Relaxed crystal structures

Ti3Pt4Sb4 (I-42m), relaxed in r2SCAN+rVV10:
{"group": "I-42m", "cell": {"a": 6.188, "c": 12.134}, "sites": [["Ti", "2a", 0, 0, 0], ["Ti", "4d", 0, 0.5, 0.25], ["Pt", "8i", 0.2321, 0.2321, 0.1307], ["Sb", "4c", 0, 0.5, 0], ["Sb", "4e", 0, 0, 0.2687]]}

TiSnF8 (Cmmm), relaxed in r2SCAN+rVV10:
{"group": "Cmmm", "cell": {"a": 5.598, "b": 7.725, "c": 5.624}, "sites": [["Ti", "2a", 0, 0, 0], ["Sn", "2c", 0.5, 0, 0.5], ["F", "4i", 0, 0.2309, 0], ["F", "4j", 0, 0.256, 0.5], ["F", "8o", 0.2448, 0, 0.2418]]}

NiTiF8 (C2/m), relaxed in r2SCAN+rVV10:
{"group": "C2/m", "cell": {"a": 9.452, "b": 5.299, "c": 4.524, "beta": 90.77}, "sites": [["Ni", "2a", 0, 0, 0], ["Ti", "2d", 0, 0.5, 0.5], ["F", "4i", 0.1516, 0, 0.2236], ["F", "4i", 0.337, 0, 0.6845], ["F", "8j", 0.0756, 0.2407, 0.7693]]}

NiTiF8 (Cmm2), no spin, relaxed in r2SCAN+rVV10:
{"group": "Cmm2", "cell": {"a": 6.394, "b": 6.455, "c": 5.569}, "sites": [["Ni", "2a", 0, 0, 0], ["Ti", "2b", 0, 0.5, 0.2811], ["F", "4e", 0, 0.2051, 0.2363], ["F", "4e", 0, 0.1898, 0.7868], ["F", "4d", 0.2802, 0, 0.0081], ["F", "4d", 0.2972, 0, 0.486]]}

NiTiF8 (P-421m), relaxed in r2SCAN+rVV10:
{"group": "P-42_1m", "cell": {"a": 4.55, "c": 11.033}, "sites": [["Ni", "2c", 0, 0.5, 0.18], ["Ti", "2c", 0, 0.5, 0.6798], ["F", "4e", 0.1893, 0.6893, 0.0722], ["F", "4e", 0.2053, 0.7053, 0.3], ["F", "4e", 0.2208, 0.7208, 0.815], ["F", "4e", 0.2017, 0.7017, 0.5751]]}

NiTiF8 (P21212), no spin, relaxed in r2SCAN+rVV10:
{"group": "P2_12_12", "cell": {"a": 4.593, "b": 4.494, "c": 11.022}, "sites": [["Ni", "2b", 0, 0.5, 0.1801], ["Ti", "2b", 0, 0.5, 0.6797], ["F", "4c", 0.1739, 0.7048, 0.0723], ["F", "4c", 0.1877, 0.7236, 0.3001], ["F", "4c", 0.2964, 0.2389, 0.1852], ["F", "4c", 0.3168, 0.2199, 0.4251]]}

NiTiF8 (Imm2), relaxed in r2SCAN+rVV10:
{"group": "Imm2", "cell": {"a": 6.122, "b": 6.475, "c": 5.713}, "sites": [["Ni", "2a", 0, 0, 0], ["Ti", "2b", 0, 0.5, 0.2082], ["F", "4d", 0, 0.2016, 0.232], ["F", "4d", 0, 0.1915, 0.7934], ["F", "4c", 0.2933, 0, -0.0035], ["F", "4c", 0.2827, 0, 0.5163]]}

NiTiF8 (C2), relaxed in r2SCAN+rVV10:
{"group": "I2", "cell": {"a": 6.125, "b": 5.707, "c": 6.474, "beta": 90.99}, "sites": [["Ni", "2a", 0, 0, 0], ["Ti", "2b", 0, 0.2083, 0.5], ["F", "4c", 0.9914, 0.2322, 0.7982], ["F", "4c", 0.9908, 0.7931, 0.8086], ["F", "4c", 0.293, 0.9966, 0.9936], ["F", "4c", 0.217, 0.0161, 0.511]]}

AgTiF7 (P2/c), relaxed in r2SCAN+rVV10:
{"group": "P2/c", "cell": {"a": 3.811, "b": 5.422, "c": 12.861, "beta": 94.52}, "sites": [["Ag", "2a", 0, 0, 0], ["Ti", "2e", 0, 0.3075, 0.25], ["F", "2f", 0.5, 0.2751, 0.25], ["F", "4g", -0.0335, 0.0213, 0.153], ["F", "4g", 0.9771, 0.5127, 0.1453], ["F", "4g", 0.3844, 0.2236, 0.0148]]}

NiTiF8 (C2/c), relaxed in r2SCAN+rVV10:
{"group": "I2/a", "cell": {"a": 12.372, "b": 5.881, "c": 12.831, "beta": 89.8}, "sites": [["Ni", "8f", 0.6272, -0.0019, 0.8707], ["Ti", "8f", 0.6203, 0.2916, 0.119], ["F", "8f", 0.6181, 0.2211, 0.9732], ["F", "8f", 0.6217, 0.2245, 0.7693], ["F", "8f", 0.6319, 0.7982, 0.9672], ["F", "8f", 0.6343, 0.7959, 0.7753], ["F", "8f", 0.7714, 0.0243, 0.8703], ["F", "8f", 0.4829, -0.0184, 0.8681], ["F", "8f", 0.7291, 0.4747, 0.1105], ["F", "8f", 0.5159, 0.4862, 0.1147]]}

NiTiF8 (Pmmn), relaxed in r2SCAN+rVV10:
{"group": "Pmmn", "origin": 1, "cell": {"a": 6.376, "b": 6.337, "c": 5.648}, "sites": [["Ni", "2a", 0, 0, -0.0129], ["Ti", "2b", 0, 0.5, 0.283], ["F", "4e", 0, 0.2027, 0.2261], ["F", "4e", 0, 0.1947, 0.7777], ["F", "4f", 0.2801, 0, -0.0099], ["F", "4f", 0.2979, 0, 0.5127]]}

NiTiF8 (Pnma), relaxed in r2SCAN+rVV10:
{"group": "Pnma", "cell": {"a": 12.754, "b": 6.211, "c": 5.767}, "sites": [["Ni", "4c", 0.8708, 0.25, 0.9865], ["Ti", "4c", 0.118, 0.25, 0.2927], ["F", "4c", 0.9717, 0.25, 0.2192], ["F", "4c", 0.7692, 0.25, 0.218], ["F", "4c", 0.9702, 0.25, 0.7875], ["F", "4c", 0.7756, 0.25, 0.778], ["F", "8d", 0.8695, 0.5383, -0.0145], ["F", "8d", 0.1121, 0.46, 0.4885]]}
